Relaxed structures: P63/mmc Ti3SiC2(0001) on Fm-3m Cu(110)

7 cells of Ti3SiC2(0001) on 6 of Cu(110), with [1-100] along [1-10]; the film is strained by −0.2% and −5.0% in the plane and +1.7% along its normal. The learned potential PET-MAD placed the film on the substrate, for up to three pairs of terminations. DFT then relaxed up to 6 Å on each side of the interface, with the rest of the substrate held and the rest of the film rigid, and the same atoms of each slab alone.

The interface (28 C, 60 Cu, 14 Si and 42 Ti atoms), relaxed in r2SCAN+rVV10:
144
Lattice="-5.0479 0 0 -2.5239 -10.7081 0 0 0 43.2" pbc="T T F"
Cu -6.306 -8.925 7.07
Cu -3.782 -8.925 7.07
Cu -6.306 -5.356 7.07
Cu -3.782 -5.356 7.07
Cu -3.782 -1.787 7.07
Cu -1.258 -1.787 7.07
Cu -5.044 -7.141 8.205
Cu -2.52 -7.141 8.205
Cu -5.044 -3.571 8.205
Cu -2.52 -3.571 8.205
Cu -5.044 -0.002 8.205
Cu -2.52 -0.002 8.205
Cu -6.305 -8.923 9.502
Cu -3.781 -8.923 9.502
Cu -6.305 -5.354 9.502
Cu -3.781 -5.354 9.502
Cu -3.781 -1.784 9.502
Cu -1.257 -1.784 9.502
Cu -5.046 -7.139 10.737
Cu -2.523 -7.139 10.737
Cu -5.046 -3.57 10.737
Cu -2.523 -3.57 10.737
Cu -5.046 0 10.737
Cu -2.523 0 10.737
Cu -6.31 -8.924 11.976
Cu -3.786 -8.924 11.976
Cu -3.786 -5.354 11.976
Cu -1.262 -5.354 11.976
Cu -3.786 -1.785 11.976
Cu -1.262 -1.785 11.976
Cu -5.046 -10.707 13.23
Cu -5.048 -7.138 13.23
Cu -2.531 -7.138 13.231
Cu -5.053 -3.571 13.231
Cu -2.526 -3.568 13.23
Cu -0.009 -0.002 13.233
Cu -6.318 -8.924 14.489
Cu -3.791 -8.923 14.52
Cu -3.792 -5.351 14.509
Cu -1.269 -5.356 14.502
Cu -3.794 -1.784 14.494
Cu -1.267 -1.787 14.517
Cu -2.529 -10.707 15.734
Cu -5.059 -7.14 15.72
Cu -2.53 -7.138 15.731
Cu -5.056 -3.568 15.729
Cu -2.535 -3.569 15.724
Cu -2.537 -0.002 15.719
Cu -6.314 -8.916 17.013
Cu -1.27 -5.327 17.043
Cu -3.793 -1.801 17.025
Cu -3.803 -8.934 17.084
Cu -3.798 -5.385 17.06
Cu -1.278 -1.761 17.081
Cu -7.545 -10.699 18.196
Cu -2.507 -7.165 18.191
Cu -5.087 -7.124 18.174
Cu -2.547 -3.595 18.178
Cu -5.046 -3.542 18.184
Cu -2.578 -0.001 18.175
Ti -6.387 -9.061 20.163
Ti -6.388 -5.991 20.217
Ti -3.865 -1.432 20.181
Ti -3.857 -10.598 20.319
Ti -3.86 -7.546 20.307
Ti -3.866 -4.494 20.252
Ti -1.337 -2.94 20.287
C -5.58 -10.599 21.343
C -3.021 -9.069 21.349
C -5.577 -7.538 21.347
C -3.048 -2.951 21.35
C -3.033 -6.009 21.352
C -5.563 -4.479 21.355
C -0.5 -1.421 21.352
Ti -7.238 -10.598 22.659
Ti -4.734 -9.07 22.662
Ti -2.193 -7.539 22.66
Ti -4.729 -6.01 22.664
Ti -2.202 -4.48 22.663
Ti -4.721 -2.95 22.663
Ti -2.208 -1.419 22.662
C -3.889 -10.598 23.945
C -6.414 -9.069 23.941
C -3.889 -7.54 23.945
C -6.414 -6.009 23.944
C -3.889 -4.48 23.945
C -1.365 -2.949 23.946
C -3.89 -1.42 23.942
Ti -5.585 -10.598 25.072
Ti -3.061 -9.069 25.072
Ti -5.585 -7.539 25.072
Ti -3.061 -6.009 25.072
Ti -5.585 -4.479 25.072
Ti -3.061 -2.95 25.072
Ti -0.537 -1.42 25.072
Si -7.291 -10.596 27.125
Si -4.767 -9.066 27.125
Si -2.243 -7.537 27.125
Si -4.767 -6.007 27.125
Si -2.243 -4.477 27.125
Si -4.767 -2.947 27.125
Si -2.243 -1.418 27.125
Ti -5.584 -10.596 29.179
Ti -3.06 -9.066 29.179
Ti -5.583 -7.537 29.179
Ti -3.06 -6.007 29.179
Ti -5.583 -4.477 29.179
Ti -3.06 -2.947 29.179
Ti -0.536 -1.418 29.179
C -3.891 -10.597 30.313
C -6.415 -9.067 30.313
C -3.891 -7.537 30.313
C -6.415 -6.008 30.313
C -3.891 -4.478 30.313
C -1.367 -2.948 30.313
C -3.891 -1.419 30.313
Ti -7.249 -10.597 31.614
Ti -4.726 -9.067 31.614
Ti -2.202 -7.537 31.614
Ti -4.726 -6.008 31.614
Ti -2.202 -4.478 31.614
Ti -4.726 -2.948 31.614
Ti -2.202 -1.418 31.614
C -5.56 -10.598 32.91
C -3.036 -9.068 32.91
C -5.56 -7.539 32.91
C -3.036 -6.009 32.91
C -5.56 -4.479 32.91
C -3.036 -2.95 32.91
C -0.512 -1.42 32.91
Ti -3.866 -10.597 34.053
Ti -6.39 -9.067 34.053
Ti -3.866 -7.538 34.053
Ti -6.39 -6.008 34.053
Ti -3.866 -4.478 34.053
Ti -1.343 -2.948 34.053
Ti -3.866 -1.419 34.053
Si -7.202 -10.597 36.175
Si -4.679 -9.068 36.175
Si -2.155 -7.538 36.175
Si -4.679 -6.008 36.175
Si -2.155 -4.478 36.175
Si -4.679 -2.949 36.175
Si -2.155 -1.419 36.175

The strained slab of P63/mmc Ti3SiC2(0001) alone (28 C, 14 Si and 42 Ti atoms), relaxed in r2SCAN+rVV10:
84
Lattice="-5.0479 0 0 -2.5239 -10.7081 0 0 0 30.24" pbc="T T F"
Ti -3.867 -10.596 7.18
Ti -6.391 -9.067 7.18
Ti -3.867 -7.537 7.18
Ti -6.391 -6.007 7.18
Ti -3.867 -4.477 7.18
Ti -1.343 -2.948 7.18
Ti -3.868 -1.418 7.18
C -5.565 -10.597 8.254
C -3.041 -9.067 8.254
C -5.565 -7.537 8.254
C -3.041 -6.008 8.254
C -5.565 -4.478 8.254
C -3.041 -2.948 8.254
C -0.517 -1.418 8.254
Ti -7.25 -10.597 9.588
Ti -4.726 -9.067 9.588
Ti -2.202 -7.537 9.588
Ti -4.726 -6.008 9.588
Ti -2.202 -4.478 9.588
Ti -4.726 -2.948 9.588
Ti -2.202 -1.419 9.588
C -3.891 -10.597 10.867
C -6.415 -9.067 10.867
C -3.891 -7.537 10.867
C -6.415 -6.008 10.867
C -3.891 -4.478 10.867
C -1.367 -2.948 10.867
C -3.891 -1.418 10.867
Ti -5.587 -10.597 11.994
Ti -3.063 -9.067 11.994
Ti -5.587 -7.537 11.994
Ti -3.063 -6.008 11.994
Ti -5.587 -4.478 11.994
Ti -3.062 -2.948 11.994
Ti -0.539 -1.418 11.994
Si -7.293 -10.595 14.047
Si -4.769 -9.065 14.047
Si -2.245 -7.535 14.047
Si -4.769 -6.005 14.047
Si -2.245 -4.476 14.047
Si -4.769 -2.946 14.047
Si -2.245 -1.416 14.047
Ti -5.585 -10.595 16.101
Ti -3.061 -9.065 16.101
Ti -5.585 -7.535 16.101
Ti -3.061 -6.005 16.101
Ti -5.585 -4.476 16.101
Ti -3.061 -2.946 16.101
Ti -0.537 -1.416 16.101
C -3.892 -10.596 17.235
C -6.416 -9.066 17.235
C -3.892 -7.536 17.235
C -6.416 -6.006 17.235
C -3.892 -4.477 17.235
C -1.369 -2.947 17.235
C -3.892 -1.417 17.235
Ti -7.251 -10.595 18.536
Ti -4.727 -9.066 18.536
Ti -2.203 -7.536 18.536
Ti -4.727 -6.006 18.536
Ti -2.203 -4.476 18.536
Ti -4.727 -2.947 18.536
Ti -2.203 -1.417 18.536
C -5.562 -10.597 19.832
C -3.038 -9.067 19.832
C -5.562 -7.537 19.832
C -3.038 -6.008 19.832
C -5.562 -4.478 19.832
C -3.038 -2.948 19.832
C -0.514 -1.418 19.832
Ti -3.868 -10.596 20.975
Ti -6.392 -9.066 20.975
Ti -3.868 -7.536 20.975
Ti -6.392 -6.006 20.975
Ti -3.868 -4.477 20.975
Ti -1.344 -2.947 20.975
Ti -3.868 -1.417 20.975
Si -7.204 -10.596 23.098
Si -4.68 -9.066 23.098
Si -2.156 -7.536 23.098
Si -4.68 -6.007 23.098
Si -2.156 -4.477 23.098
Si -4.68 -2.947 23.098
Si -2.156 -1.417 23.098

The interface (28 C, 60 Cu, 14 Si and 42 Ti atoms), relaxed in r2SCAN+rVV10:
144
Lattice="-5.0479 0 0 -2.5239 -10.7081 0 0 0 43.2" pbc="T T F"
Cu -6.306 -8.925 7.365
Cu -3.782 -8.925 7.365
Cu -6.306 -5.356 7.365
Cu -3.782 -5.356 7.365
Cu -3.782 -1.787 7.365
Cu -1.258 -1.787 7.365
Cu -5.044 -7.141 8.5
Cu -2.52 -7.141 8.5
Cu -5.044 -3.571 8.5
Cu -2.52 -3.571 8.5
Cu -5.044 -0.002 8.5
Cu -2.52 -0.002 8.5
Cu -6.305 -8.923 9.798
Cu -3.781 -8.923 9.798
Cu -6.305 -5.354 9.798
Cu -3.781 -5.354 9.798
Cu -3.781 -1.784 9.798
Cu -1.257 -1.784 9.798
Cu -5.046 -7.139 11.033
Cu -2.523 -7.139 11.033
Cu -5.046 -3.57 11.033
Cu -2.523 -3.57 11.033
Cu -5.046 0 11.033
Cu -2.523 0 11.033
Cu -6.31 -8.924 12.271
Cu -3.786 -8.924 12.271
Cu -3.786 -5.354 12.271
Cu -1.262 -5.354 12.271
Cu -3.786 -1.785 12.271
Cu -1.262 -1.785 12.271
Cu -5.048 -7.141 13.539
Cu -2.525 -7.142 13.509
Cu -5.048 -3.566 13.54
Cu -2.526 -3.567 13.509
Cu -2.527 -0.001 13.525
Cu -0.002 0 13.524
Cu -6.311 -8.933 14.794
Cu -3.792 -8.939 14.791
Cu -6.303 -5.354 14.786
Cu -3.795 -5.354 14.796
Cu -3.793 -1.77 14.792
Cu -1.263 -1.774 14.795
Cu -2.524 -10.7 16.042
Cu -2.526 -7.15 15.966
Cu -2.528 -3.555 15.966
Cu -2.522 -0.008 16.041
Cu -5.061 -7.17 16.062
Cu -5.063 -3.539 16.065
Cu -6.285 -8.976 17.339
Cu -3.787 -8.972 17.311
Cu -3.854 -5.353 17.281
Cu -1.278 -5.355 17.286
Cu -3.788 -1.736 17.314
Cu -1.237 -1.733 17.34
Cu -2.604 -7.159 18.352
Cu -2.6 -3.551 18.351
Cu -5.03 -7.162 18.645
Cu -5.026 -3.542 18.647
Cu -7.517 -10.684 18.677
Cu -2.469 -0.024 18.674
Si -3.755 -5.344 19.828
Si -6.178 -9.145 19.938
Si -3.674 -8.836 19.868
Si -3.672 -1.858 19.871
Si -1.133 -1.558 19.941
Si -6.575 -6.702 20.249
Si -1.523 -4 20.25
Ti -4.743 -9.944 22.056
Ti -2.228 -8.404 22.123
Ti -4.731 -6.888 22.051
Ti -4.731 -3.811 22.053
Ti -2.23 -2.296 22.124
Ti -4.742 -0.757 22.057
Ti -2.243 -5.348 22.172
C -3.057 -9.947 23.198
C -5.558 -8.415 23.202
C -3.065 -6.891 23.244
C -5.55 -5.35 23.201
C -3.066 -3.808 23.245
C -5.558 -2.284 23.203
C -3.057 -0.751 23.2
Ti -6.409 -9.941 24.506
Ti -3.889 -8.416 24.513
Ti -6.404 -6.884 24.517
Ti -3.89 -5.35 24.517
Ti -1.356 -3.814 24.518
Ti -3.888 -2.283 24.515
Ti -1.361 -0.759 24.505
C -4.721 -9.939 25.801
C -2.197 -8.409 25.801
C -4.721 -6.879 25.801
C -2.197 -5.35 25.801
C -4.721 -3.82 25.801
C -2.197 -2.29 25.801
C -4.721 -0.76 25.801
Ti -3.028 -9.939 26.934
Ti -5.552 -8.409 26.934
Ti -3.028 -6.879 26.934
Ti -5.552 -5.349 26.934
Ti -3.028 -3.82 26.934
Ti -5.552 -2.29 26.934
Ti -3.028 -0.76 26.934
Si -6.364 -9.94 28.988
Si -3.84 -8.411 28.988
Si -6.364 -6.881 28.988
Si -3.84 -5.351 28.988
Si -1.316 -3.821 28.988
Si -3.84 -2.292 28.988
Si -1.316 -0.762 28.988
Ti -3.028 -9.939 31.042
Ti -5.552 -8.409 31.042
Ti -3.028 -6.88 31.042
Ti -5.551 -5.35 31.042
Ti -3.028 -3.82 31.042
Ti -5.552 -2.29 31.042
Ti -3.028 -0.76 31.042
C -4.722 -9.94 32.169
C -2.198 -8.41 32.169
C -4.722 -6.88 32.169
C -2.198 -5.351 32.169
C -4.722 -3.821 32.169
C -2.198 -2.291 32.169
C -4.722 -0.762 32.169
Ti -6.413 -9.938 33.462
Ti -3.889 -8.409 33.462
Ti -6.413 -6.879 33.462
Ti -3.889 -5.349 33.462
Ti -1.365 -3.82 33.462
Ti -3.889 -2.29 33.462
Ti -1.365 -0.76 33.462
C -3.056 -9.942 34.793
C -5.58 -8.412 34.793
C -3.056 -6.882 34.793
C -5.58 -5.353 34.793
C -3.056 -3.823 34.793
C -5.58 -2.293 34.793
C -3.056 -0.763 34.793
Ti -4.754 -9.941 35.892
Ti -2.23 -8.411 35.892
Ti -4.754 -6.881 35.892
Ti -2.23 -5.352 35.892
Ti -4.754 -3.822 35.892
Ti -2.23 -2.292 35.892
Ti -4.754 -0.762 35.892

The strained slab of P63/mmc Ti3SiC2(0001) alone (28 C, 14 Si and 42 Ti atoms), relaxed in r2SCAN+rVV10:
84
Lattice="-5.0479 0 0 -2.5239 -10.7081 0 0 0 30.24" pbc="T T F"
Si -3.651 -9.043 7.048
Si -3.657 -4.728 7.052
Si -1.014 -1.69 7.125
Si -3.534 -1.366 7.127
Si -6.325 -9.739 7.235
Si -1.282 -4.026 7.236
Si -2.841 -6.885 7.25
Ti -4.749 -9.963 9.349
Ti -2.224 -8.425 9.348
Ti -4.708 -6.88 9.315
Ti -4.75 -3.802 9.35
Ti -2.225 -5.34 9.351
Ti -2.215 -2.305 9.366
Ti -4.738 -0.75 9.365
C -5.551 -8.407 10.435
C -5.552 -5.356 10.437
C -3.05 -9.934 10.477
C -3.062 -6.881 10.473
C -3.051 -3.83 10.478
C -5.564 -2.289 10.477
C -3.041 -0.765 10.477
Ti -6.405 -9.935 11.771
Ti -3.88 -8.412 11.763
Ti -6.398 -6.881 11.754
Ti -3.88 -5.351 11.764
Ti -1.357 -3.827 11.771
Ti -3.88 -2.292 11.777
Ti -1.356 -0.761 11.777
C -4.715 -9.941 13.052
C -2.191 -8.411 13.052
C -4.715 -6.881 13.052
C -2.191 -5.352 13.052
C -4.715 -3.822 13.052
C -2.191 -2.292 13.052
C -4.715 -0.762 13.052
Ti -3.022 -9.941 14.185
Ti -5.546 -8.411 14.185
Ti -3.022 -6.881 14.185
Ti -5.546 -5.351 14.185
Ti -3.022 -3.822 14.185
Ti -5.546 -2.292 14.185
Ti -3.022 -0.762 14.185
Si -6.358 -9.942 16.239
Si -3.834 -8.413 16.239
Si -6.358 -6.883 16.239
Si -3.834 -5.353 16.239
Si -1.31 -3.824 16.239
Si -3.834 -2.294 16.239
Si -1.31 -0.764 16.239
Ti -3.021 -9.941 18.293
Ti -5.545 -8.411 18.293
Ti -3.021 -6.881 18.293
Ti -5.545 -5.352 18.293
Ti -3.021 -3.822 18.293
Ti -5.545 -2.292 18.293
Ti -3.021 -0.762 18.293
C -4.715 -9.942 19.42
C -2.192 -8.412 19.42
C -4.715 -6.883 19.42
C -2.192 -5.353 19.42
C -4.715 -3.823 19.42
C -2.192 -2.293 19.42
C -4.715 -0.764 19.42
Ti -6.407 -9.941 20.713
Ti -3.883 -8.411 20.713
Ti -6.407 -6.881 20.713
Ti -3.883 -5.351 20.713
Ti -1.359 -3.821 20.713
Ti -3.883 -2.292 20.713
Ti -1.359 -0.762 20.713
C -3.05 -9.944 22.044
C -5.574 -8.414 22.044
C -3.05 -6.884 22.044
C -5.574 -5.355 22.044
C -3.05 -3.825 22.044
C -5.574 -2.295 22.044
C -3.05 -0.765 22.044
Ti -4.748 -9.943 23.143
Ti -2.224 -8.413 23.143
Ti -4.748 -6.883 23.143
Ti -2.224 -5.354 23.143
Ti -4.748 -3.824 23.143
Ti -2.224 -2.294 23.143
Ti -4.748 -0.764 23.143
